Relaxed structures: P63/mmc AuSn(10-10) on C2/m TaAs2(20-1)

2 cells of AuSn(10-10) on 2 of TaAs2(20-1), with [1-213] along [010]; the film is strained by −0.7% and −3.6% in the plane and +2.8% along its normal. The learned potential PET-MAD placed the film on the substrate, for up to three pairs of terminations. DFT then relaxed up to 6 Å on each side of the interface, with the rest of the substrate held and the rest of the film rigid, and the same atoms of each slab alone.

The interface (24 As, 16 Au, 16 Sn and 12 Ta atoms), relaxed in r2SCAN+rVV10:
68
Lattice="-6.8122 0 0 -1.7031 -6.8015 0 0 0 40.96" pbc="T T F"
As -5.108 -0.664 6.529
As -1.702 -0.664 6.529
As -5.108 -4.424 6.733
As -1.702 -4.424 6.733
Ta -6.815 -2.541 7.415
Ta -3.409 -2.541 7.415
Ta -5.11 -6.531 8.447
Ta -1.704 -6.531 8.447
As -6.814 -4.592 9.051
As -3.408 -4.592 9.051
As -5.108 -1.692 9.312
As -1.702 -1.692 9.312
As -5.109 -6.798 11.174
As -1.703 -6.798 11.174
As -6.812 -3.907 11.393
As -3.406 -3.907 11.393
Ta -5.109 -1.956 11.994
Ta -1.703 -1.956 11.994
Ta -6.812 -5.959 13.096
Ta -3.406 -5.959 13.096
As -5.109 -4.008 13.696
As -1.703 -4.008 13.696
As -6.813 -1.109 13.924
As -3.405 -1.108 13.925
As -6.804 -6.237 15.787
As -3.401 -6.241 15.8
As -5.102 -3.321 16.04
As -1.7 -3.33 16.054
Ta -6.816 -1.388 16.663
Ta -3.389 -1.377 16.669
Ta -5.107 -5.378 17.688
Ta -1.695 -5.386 17.674
As -6.785 -3.501 18.413
As -3.389 -3.496 18.396
As -5.107 -0.473 18.519
As -1.678 -0.442 18.604
Au -5.048 -4.303 20.386
Sn -1.677 -3.736 20.573
Sn -5.995 -6.761 20.973
Au -1.622 -1.092 21.119
Au -1.531 -5.978 22.078
Au -3.967 -2.457 22.096
Sn -3.93 -5.06 22.994
Sn -6.49 -1.811 23.007
Sn -7.347 -4.648 24.225
Sn -3.03 -1.249 24.32
Au -5.429 -0.461 25.527
Au -5.062 -5.478 25.552
Au -2.857 -3.867 25.562
Au -0.769 -2.099 25.637
Sn -2.654 -6.365 26.89
Sn -5.208 -2.964 26.89
Sn -6.059 -6.366 28.08
Sn -1.801 -2.965 28.08
Au -1.587 -5.513 29.413
Au -6.271 -3.812 29.414
Au -4.142 -2.112 29.413
Au -2.013 -0.411 29.414
Sn -3.93 -4.665 30.677
Sn -6.485 -1.264 30.677
Sn -7.325 -4.676 31.966
Sn -3.067 -1.275 31.966
Au -4.981 -5.544 33.186
Au -2.859 -3.809 33.187
Au -0.723 -2.143 33.186
Au -5.413 -0.408 33.187
Sn -2.648 -6.382 34.434
Sn -5.202 -2.981 34.434

The strained slab of P63/mmc AuSn(10-10) alone (16 Au and 16 Sn atoms), relaxed in r2SCAN+rVV10:
32
Lattice="-6.8122 0 0 -1.7031 -6.8015 0 0 0 28" pbc="T T F"
Sn -5.974 -6.465 7.072
Sn -1.711 -3.059 7.059
Au -1.499 -5.634 8.313
Au -6.189 -3.9 8.308
Au -4.049 -2.242 8.311
Au -1.929 -0.505 8.308
Sn -3.848 -4.77 9.527
Sn -6.397 -1.365 9.525
Sn -7.322 -4.671 10.818
Sn -3.065 -1.27 10.818
Au -4.971 -5.52 12.083
Au -2.86 -3.815 12.083
Au -0.713 -2.119 12.077
Au -5.415 -0.415 12.084
Sn -2.637 -6.371 13.397
Sn -5.191 -2.97 13.397
Sn -6.041 -6.372 14.587
Sn -1.784 -2.972 14.587
Au -1.57 -5.519 15.92
Au -6.254 -3.818 15.921
Au -4.124 -2.119 15.92
Au -1.996 -0.418 15.921
Sn -3.913 -4.671 17.183
Sn -6.468 -1.27 17.183
Sn -7.308 -4.682 18.473
Sn -3.05 -1.281 18.473
Au -4.963 -5.551 19.693
Au -2.841 -3.815 19.694
Au -0.706 -2.15 19.693
Au -5.396 -0.414 19.694
Sn -2.63 -6.389 20.941
Sn -5.185 -2.988 20.941
